Relaxed crystal structures

ErAlO3 (Pnma), relaxed in r2SCAN0:
{"group": "Pnma", "cell": {"a": 5.293, "b": 7.28, "c": 5.098}, "sites": [["Er", "4c", 0.0593, 0.25, 0.4857], ["Al", "4a", 0, 0, 0], ["O", "4c", 0.475, 0.25, 0.5899], ["O", "8d", 0.2033, 0.5471, 0.7024]]}

Er8AgAl7O24 (P-1), relaxed in r2SCAN0:
{"group": "P-1", "cell": {"a": 7.431, "b": 7.345, "c": 7.432, "alpha": 90.02, "beta": 92.7, "gamma": 90.1}, "sites": [["Ag", "1a", 0, 0, 0], ["Al", "1b", 0, 0, 0.5], ["Al", "1c", 0, 0.5, 0], ["Al", "1d", 0.5, 0, 0], ["Al", "1e", 0.5, 0.5, 0], ["Al", "1f", 0.5, 0, 0.5], ["Al", "1g", 0, 0.5, 0.5], ["Al", "1h", 0.5, 0.5, 0.5], ["Er", "2i", 0.2795, 0.2534, 0.2115], ["Er", "2i", 0.768, 0.2513, 0.7052], ["Er", "2i", 0.2898, 0.2516, 0.7226], ["Er", "2i", 0.7889, 0.2529, 0.2288], ["O", "2i", 0.5367, 0.2522, 0.0603], ["O", "2i", 0.0298, 0.251, 0.5667], ["O", "2i", 0.9207, 0.2674, 0.9621], ["O", "2i", 0.4449, 0.2509, 0.469], ["O", "2i", 0.4514, 0.5454, 0.2505], ["O", "2i", 0.9529, 0.5535, 0.7483], ["O", "2i", 0.4467, 0.9545, 0.2507], ["O", "2i", 0.9438, 0.9383, 0.7305], ["O", "2i", 0.2507, 0.546, 0.5476], ["O", "2i", 0.7495, 0.5557, 0.0487], ["O", "2i", 0.2522, 0.9531, 0.5526], ["O", "2i", 0.735, 0.9442, 0.0563]]}

Er8AgAl7O24 (P-1), no spin, relaxed in r2SCAN0:
{"group": "P-1", "cell": {"a": 7.583, "b": 7.268, "c": 7.384, "alpha": 90.22, "beta": 93.41, "gamma": 89.83}, "sites": [["Ag", "1a", 0, 0, 0], ["Al", "1b", 0, 0, 0.5], ["Al", "1c", 0, 0.5, 0], ["Al", "1d", 0.5, 0, 0], ["Al", "1e", 0.5, 0.5, 0], ["Al", "1f", 0.5, 0, 0.5], ["Al", "1g", 0, 0.5, 0.5], ["Al", "1h", 0.5, 0.5, 0.5], ["Er", "2i", 0.2817, 0.2505, 0.2053], ["Er", "2i", 0.768, 0.2516, 0.701], ["Er", "2i", 0.2919, 0.251, 0.7196], ["Er", "2i", 0.7865, 0.2502, 0.2246], ["O", "2i", 0.5373, 0.2561, 0.0629], ["O", "2i", 0.0294, 0.2496, 0.5641], ["O", "2i", 0.9238, 0.2585, 0.9619], ["O", "2i", 0.4456, 0.2511, 0.4673], ["O", "2i", 0.4506, 0.5474, 0.2507], ["O", "2i", 0.9508, 0.5524, 0.7506], ["O", "2i", 0.4393, 0.9561, 0.2547], ["O", "2i", 0.9447, 0.942, 0.7401], ["O", "2i", 0.2499, 0.5468, 0.549], ["O", "2i", 0.752, 0.5524, 0.0496], ["O", "2i", 0.2489, 0.9546, 0.5524], ["O", "2i", 0.7199, 0.9426, 0.0639]]}

Er8MnAl7O24 (P-1), relaxed in r2SCAN0:
{"group": "P-1", "cell": {"a": 7.447, "b": 7.278, "c": 7.361, "alpha": 90.07, "beta": 92.7, "gamma": 89.87}, "sites": [["Mn", "1a", 0, 0, 0], ["Al", "1b", 0, 0, 0.5], ["Al", "1c", 0, 0.5, 0], ["Al", "1d", 0.5, 0, 0], ["Al", "1e", 0.5, 0.5, 0], ["Al", "1f", 0.5, 0, 0.5], ["Al", "1g", 0, 0.5, 0.5], ["Al", "1h", 0.5, 0.5, 0.5], ["Er", "2i", 0.2768, 0.2503, 0.2097], ["Er", "2i", 0.771, 0.2507, 0.7086], ["Er", "2i", 0.2897, 0.2503, 0.7241], ["Er", "2i", 0.787, 0.2507, 0.2266], ["O", "2i", 0.5353, 0.2528, 0.06], ["O", "2i", 0.0312, 0.2498, 0.5605], ["O", "2i", 0.9362, 0.2533, 0.9655], ["O", "2i", 0.4438, 0.2505, 0.4672], ["O", "2i", 0.4519, 0.5473, 0.2501], ["O", "2i", 0.9521, 0.5497, 0.7498], ["O", "2i", 0.4468, 0.9539, 0.252], ["O", "2i", 0.95, 0.9493, 0.7468], ["O", "2i", 0.2502, 0.5469, 0.5476], ["O", "2i", 0.7508, 0.5496, 0.0481], ["O", "2i", 0.2498, 0.9536, 0.5497], ["O", "2i", 0.735, 0.9475, 0.054]]}

Er6MnAl5O18 (P21), relaxed in r2SCAN0:
{"group": "P2_1", "cell": {"a": 7.367, "b": 7.276, "c": 11.629, "beta": 105.55}, "sites": [["Er", "2a", 0.0399, 0, 0.0242], ["Er", "2a", 0.1197, 0.5009, 0.3195], ["Er", "2a", 0.2166, 0.9994, 0.3523], ["Er", "2a", 0.2935, 0.5, 0.6381], ["Er", "2a", 0.3687, 0.9998, 0.6915], ["Er", "2a", 0.4459, 0.4994, 0.9838], ["Mn", "2a", 0.3346, 0.2487, 0.1672], ["Al", "2a", 0.0003, 0.2505, 0.5002], ["Al", "2a", 0.1628, 0.2519, 0.8297], ["Al", "2a", 0.1648, 0.7493, 0.8318], ["Al", "2a", 0.335, 0.7505, 0.1678], ["Al", "2a", 0.4982, 0.7486, 0.4979], ["O", "2a", 0.0142, 0.0007, 0.4627], ["O", "2a", 0.0981, 0.1981, 0.2001], ["O", "2a", 0.1045, 0.7986, 0.2028], ["O", "2a", 0.1145, 0.9986, 0.8518], ["O", "2a", 0.1307, 0.7974, 0.6655], ["O", "2a", 0.1318, 0.203, 0.6659], ["O", "2a", 0.1901, 0.3019, 0.9885], ["O", "2a", 0.2001, 0.7015, 0.9996], ["O", "2a", 0.2164, 0.5022, 0.8084], ["O", "2a", 0.2307, 0.7044, 0.4644], ["O", "2a", 0.2339, 0.2975, 0.468], ["O", "2a", 0.3208, 0.5023, 0.208], ["O", "2a", 0.3481, 0.9965, 0.1237], ["O", "2a", 0.4296, 0.7999, 0.8668], ["O", "2a", 0.4327, 0.2003, 0.8655], ["O", "2a", 0.4521, 0.9988, 0.5238], ["O", "2a", 0.4669, 0.7982, 0.3333], ["O", "2a", 0.4755, 0.1973, 0.3439]]}

Er8AuAl7O24 (P-1), relaxed in r2SCAN0:
{"group": "P-1", "cell": {"a": 7.65, "b": 7.251, "c": 7.391, "alpha": 90.27, "beta": 93.72, "gamma": 89.97}, "sites": [["Au", "1a", 0, 0, 0], ["Al", "1b", 0, 0, 0.5], ["Al", "1c", 0, 0.5, 0], ["Al", "1d", 0.5, 0, 0], ["Al", "1e", 0.5, 0.5, 0], ["Al", "1f", 0.5, 0, 0.5], ["Al", "1g", 0, 0.5, 0.5], ["Al", "1h", 0.5, 0.5, 0.5], ["Er", "2i", 0.2828, 0.2499, 0.2039], ["Er", "2i", 0.7676, 0.2525, 0.6986], ["Er", "2i", 0.2918, 0.2521, 0.7169], ["Er", "2i", 0.7854, 0.2496, 0.2239], ["O", "2i", 0.5373, 0.2572, 0.0644], ["O", "2i", 0.0287, 0.2498, 0.5652], ["O", "2i", 0.9211, 0.2582, 0.9614], ["O", "2i", 0.4459, 0.2513, 0.4674], ["O", "2i", 0.4499, 0.5475, 0.251], ["O", "2i", 0.9502, 0.553, 0.751], ["O", "2i", 0.4349, 0.9575, 0.2553], ["O", "2i", 0.9448, 0.9411, 0.7391], ["O", "2i", 0.2498, 0.5468, 0.5496], ["O", "2i", 0.7525, 0.5536, 0.0503], ["O", "2i", 0.2488, 0.9548, 0.553], ["O", "2i", 0.7136, 0.9421, 0.07]]}

Er6AuAl5O18 (P21), no spin, relaxed in r2SCAN0:
{"group": "P2_1", "cell": {"a": 7.402, "b": 7.224, "c": 11.979, "beta": 103.66}, "sites": [["Er", "2a", 0.0514, 0, 0.0177], ["Er", "2a", 0.1144, 0.5015, 0.3233], ["Er", "2a", 0.2263, 1.0018, 0.3594], ["Er", "2a", 0.2841, 0.5015, 0.632], ["Er", "2a", 0.3687, 0.9951, 0.69], ["Er", "2a", 0.425, 0.4938, 0.9816], ["Au", "2a", 0.3364, 0.2457, 0.1669], ["Al", "2a", 0.0009, 0.2512, 0.501], ["Al", "2a", 0.1508, 0.2558, 0.8211], ["Al", "2a", 0.1597, 0.7447, 0.8286], ["Al", "2a", 0.3445, 0.7533, 0.1773], ["Al", "2a", 0.495, 0.7482, 0.4946], ["O", "2a", 0.0159, 0.0017, 0.4648], ["O", "2a", 0.0977, 0.1891, 0.2082], ["O", "2a", 0.1181, 0.7974, 0.214], ["O", "2a", 0.1059, 0.9956, 0.8438], ["O", "2a", 0.1307, 0.7955, 0.6631], ["O", "2a", 0.1337, 0.2023, 0.6643], ["O", "2a", 0.1648, 0.306, 0.9688], ["O", "2a", 0.1882, 0.697, 0.9924], ["O", "2a", 0.2224, 0.5027, 0.8023], ["O", "2a", 0.2254, 0.7075, 0.4589], ["O", "2a", 0.2328, 0.2988, 0.4675], ["O", "2a", 0.3241, 0.5047, 0.2182], ["O", "2a", 0.3496, 0.9884, 0.1134], ["O", "2a", 0.4235, 0.8032, 0.8721], ["O", "2a", 0.4379, 0.1955, 0.8667], ["O", "2a", 0.4482, 0.9993, 0.5255], ["O", "2a", 0.4733, 0.8016, 0.3348], ["O", "2a", 0.4958, 0.1944, 0.3595]]}

Er6AuAl5O18 (P21), relaxed in r2SCAN0:
{"group": "P2_1", "cell": {"a": 7.481, "b": 7.381, "c": 11.64, "beta": 105.78}, "sites": [["Er", "2a", 0.0411, -0.0046, 0.026], ["Er", "2a", 0.1164, 0.5022, 0.322], ["Er", "2a", 0.2155, 0.9961, 0.3552], ["Er", "2a", 0.2916, 0.5, 0.637], ["Er", "2a", 0.3655, 1.0019, 0.6919], ["Er", "2a", 0.4432, 0.5011, 0.9845], ["Au", "2a", 0.3347, 0.2482, 0.168], ["Al", "2a", -0.0009, 0.2512, 0.499], ["Al", "2a", 0.1628, 0.2502, 0.8277], ["Al", "2a", 0.164, 0.7474, 0.8318], ["Al", "2a", 0.3342, 0.7495, 0.1688], ["Al", "2a", 0.4994, 0.7512, 0.4959], ["O", "2a", 0.0123, 0.001, 0.4635], ["O", "2a", 0.0819, 0.1844, 0.2062], ["O", "2a", 0.1023, 0.8028, 0.2034], ["O", "2a", 0.105, 0.9981, 0.8505], ["O", "2a", 0.1343, 0.7977, 0.664], ["O", "2a", 0.1308, 0.2024, 0.6645], ["O", "2a", 0.1875, 0.3024, 0.9868], ["O", "2a", 0.1951, 0.6917, 1.0013], ["O", "2a", 0.2242, 0.4989, 0.808], ["O", "2a", 0.2307, 0.707, 0.4637], ["O", "2a", 0.2333, 0.2977, 0.4677], ["O", "2a", 0.325, 0.5186, 0.2224], ["O", "2a", 0.3467, 0.9784, 0.1126], ["O", "2a", 0.4122, 0.8084, 0.8726], ["O", "2a", 0.4297, 0.1933, 0.8632], ["O", "2a", 0.4514, 1.0014, 0.525], ["O", "2a", 0.4677, 0.808, 0.3341], ["O", "2a", 0.4808, 0.195, 0.347]]}

Er8BeAl7O24 (P1), relaxed in r2SCAN0:
{"group": "P1", "cell": {"a": 7.411, "b": 7.264, "c": 7.354, "alpha": 91, "beta": 93.19, "gamma": 89.9}, "sites": [["Be", "1a", 0.0318, 0.0522, 0.9305], ["Al", "1a", -0.0036, -0.008, 0.5119], ["Al", "1a", 0.0003, 0.4996, 0.0002], ["Al", "1a", 0.4958, 0.0003, 0.0018], ["Al", "1a", 0.5, 0.5013, -0.0016], ["Al", "1a", 0.498, -0.0039, 0.5023], ["Al", "1a", -0.0016, 0.4988, 0.4961], ["Al", "1a", 0.5026, 0.5039, 0.5004], ["Er", "1a", 0.2796, 0.2552, 0.2094], ["Er", "1a", 0.7334, 0.7591, 0.8056], ["Er", "1a", 0.7682, 0.2545, 0.7034], ["Er", "1a", 0.2244, 0.7473, 0.2855], ["Er", "1a", 0.2948, 0.2543, 0.7202], ["Er", "1a", 0.7108, 0.7517, 0.2735], ["Er", "1a", 0.7883, 0.2387, 0.2165], ["Er", "1a", 0.2075, 0.7473, 0.7813], ["O", "1a", 0.5286, 0.252, 0.0566], ["O", "1a", 0.4646, 0.7503, 0.9428], ["O", "1a", 0.0345, 0.2454, 0.55], ["O", "1a", 0.9682, 0.7491, 0.4397], ["O", "1a", 0.9459, 0.2479, 0.9598], ["O", "1a", 0.0573, 0.7446, 0.0358], ["O", "1a", 0.4453, 0.25, 0.4674], ["O", "1a", 0.5637, 0.7502, 0.5359], ["O", "1a", 0.4497, 0.5471, 0.2497], ["O", "1a", 0.5475, 0.4535, 0.7499], ["O", "1a", 0.9497, 0.5458, 0.7466], ["O", "1a", 0.0477, 0.4467, 0.2487], ["O", "1a", 0.44, 0.9554, 0.2515], ["O", "1a", 0.5488, 0.0498, 0.7521], ["O", "1a", 0.9536, 0.9574, 0.7502], ["O", "1a", 0.0489, 0.0574, 0.2716], ["O", "1a", 0.2497, 0.5452, 0.5484], ["O", "1a", 0.7497, 0.4479, 0.448], ["O", "1a", 0.7493, 0.5448, 0.0471], ["O", "1a", 0.2502, 0.4523, 0.9496], ["O", "1a", 0.2497, 0.9508, 0.5545], ["O", "1a", 0.7485, 0.0448, 0.453], ["O", "1a", 0.7349, 0.9548, 0.0604], ["O", "1a", 0.2458, 0.0531, 0.9471]]}

Er6MnAl5O18 (P-1), relaxed in r2SCAN:
{"group": "P-1", "cell": {"a": 11.693, "b": 8.939, "c": 7.408, "alpha": 66.9, "beta": 74.53, "gamma": 59.37}, "sites": [["Mn", "1a", 0, 0, 0], ["Mn", "1h", 0.5, 0.5, 0.5], ["Al", "1b", 0, 0, 0.5], ["Al", "1e", 0.5, 0.5, 0], ["Al", "2i", 0.3338, 0.0011, 0.3309], ["Al", "2i", 0.3367, 0.0003, 0.831], ["Al", "2i", 0.8343, 0.5004, 0.8334], ["Al", "2i", 0.8378, 0.4961, 0.331], ["Er", "2i", 0.1019, 0.2497, 0.0321], ["Er", "2i", 0.4303, 0.2504, 0.3684], ["Er", "2i", 0.7666, 0.2501, 0.6964], ["Er", "2i", 0.1126, 0.2496, 0.5445], ["Er", "2i", 0.4409, 0.252, 0.8794], ["Er", "2i", 0.775, 0.248, 0.21], ["O", "2i", 0.8738, 0.2526, 0.9011], ["O", "2i", 0.2117, 0.2499, 0.2353], ["O", "2i", 0.5409, 0.2476, 0.5717], ["O", "2i", 0.9432, 0.2466, 0.4691], ["O", "2i", 0.2731, 0.2518, 0.7985], ["O", "2i", 0.6015, 0.2517, 0.1345], ["O", "2i", 0.1618, 0.0502, 0.8396], ["O", "2i", 0.4833, 0.0487, 0.1832], ["O", "2i", 0.8157, 0.0498, 0.5188], ["O", "2i", 0.0168, 0.0516, 0.2194], ["O", "2i", 0.3537, 0.0472, 0.5473], ["O", "2i", 0.6823, 0.0499, 0.8835], ["O", "2i", 0.6965, 0.4444, 0.3751], ["O", "2i", 0.016, 0.451, 0.7171], ["O", "2i", 0.348, 0.4544, 0.0489], ["O", "2i", 0.5508, 0.4486, 0.7536], ["O", "2i", 0.8864, 0.4508, 0.0793], ["O", "2i", 0.2148, 0.4523, 0.4162]]}

Er6NiAl5O18 (P-1), relaxed in r2SCAN:
{"group": "P-1", "cell": {"a": 11.643, "b": 8.913, "c": 7.385, "alpha": 66.85, "beta": 74.41, "gamma": 59.37}, "sites": [["Ni", "1a", 0, 0, 0], ["Ni", "1h", 0.5, 0.5, 0.5], ["Al", "1b", 0, 0, 0.5], ["Al", "1e", 0.5, 0.5, 0], ["Al", "2i", 0.333, 0.002, 0.3305], ["Al", "2i", 0.3366, -0.0002, 0.8323], ["Al", "2i", 0.8352, 0.5001, 0.833], ["Al", "2i", 0.8361, 0.4974, 0.3305], ["Er", "2i", 0.1007, 0.2478, 0.0326], ["Er", "2i", 0.43, 0.2517, 0.3699], ["Er", "2i", 0.7653, 0.2506, 0.6962], ["Er", "2i", 0.1106, 0.2494, 0.5457], ["Er", "2i", 0.441, 0.2549, 0.8766], ["Er", "2i", 0.7766, 0.2455, 0.2089], ["O", "2i", 0.8758, 0.2493, 0.9001], ["O", "2i", 0.2108, 0.2505, 0.2355], ["O", "2i", 0.5411, 0.2502, 0.5701], ["O", "2i", 0.9419, 0.2472, 0.4653], ["O", "2i", 0.2731, 0.251, 0.7978], ["O", "2i", 0.6011, 0.252, 0.1315], ["O", "2i", 0.1591, 0.0488, 0.8423], ["O", "2i", 0.4827, 0.0481, 0.1843], ["O", "2i", 0.8169, 0.0481, 0.5201], ["O", "2i", 0.0166, 0.0506, 0.2173], ["O", "2i", 0.3526, 0.0463, 0.5488], ["O", "2i", 0.6825, 0.0494, 0.8839], ["O", "2i", 0.6923, 0.4463, 0.3752], ["O", "2i", 0.0163, 0.451, 0.7176], ["O", "2i", 0.347, 0.4567, 0.0507], ["O", "2i", 0.5505, 0.4498, 0.7502], ["O", "2i", 0.885, 0.4505, 0.0803], ["O", "2i", 0.2138, 0.4537, 0.4165]]}

Er6MnAl5O18 (P-1), relaxed in r2SCAN0:
{"group": "P-1", "cell": {"a": 11.629, "b": 8.892, "c": 7.37, "alpha": 66.85, "beta": 74.43, "gamma": 59.34}, "sites": [["Mn", "1a", 0, 0, 0], ["Mn", "1h", 0.5, 0.5, 0.5], ["Al", "1b", 0, 0, 0.5], ["Al", "1e", 0.5, 0.5, 0], ["Al", "2i", 0.3339, 0.0007, 0.3312], ["Al", "2i", 0.3363, 0.0004, 0.831], ["Al", "2i", 0.8342, 0.5003, 0.8335], ["Al", "2i", 0.8376, 0.4962, 0.3313], ["Er", "2i", 0.1019, 0.2501, 0.033], ["Er", "2i", 0.4303, 0.2502, 0.3687], ["Er", "2i", 0.7667, 0.2499, 0.6974], ["Er", "2i", 0.1125, 0.2498, 0.5445], ["Er", "2i", 0.4407, 0.2513, 0.8802], ["Er", "2i", 0.7745, 0.2485, 0.2107], ["O", "2i", 0.8745, 0.2524, 0.9017], ["O", "2i", 0.2126, 0.2498, 0.2354], ["O", "2i", 0.5414, 0.2479, 0.5717], ["O", "2i", 0.9429, 0.2467, 0.4684], ["O", "2i", 0.2727, 0.2518, 0.7977], ["O", "2i", 0.6014, 0.2515, 0.1338], ["O", "2i", 0.1615, 0.0498, 0.8405], ["O", "2i", 0.4837, 0.0479, 0.1839], ["O", "2i", 0.8159, 0.0494, 0.5193], ["O", "2i", 0.0168, 0.051, 0.2196], ["O", "2i", 0.3535, 0.0466, 0.5478], ["O", "2i", 0.6823, 0.0491, 0.8839], ["O", "2i", 0.696, 0.4451, 0.3759], ["O", "2i", 0.0157, 0.4518, 0.7172], ["O", "2i", 0.348, 0.4546, 0.0491], ["O", "2i", 0.5503, 0.4492, 0.7534], ["O", "2i", 0.8858, 0.4515, 0.0795], ["O", "2i", 0.2144, 0.4529, 0.416]]}
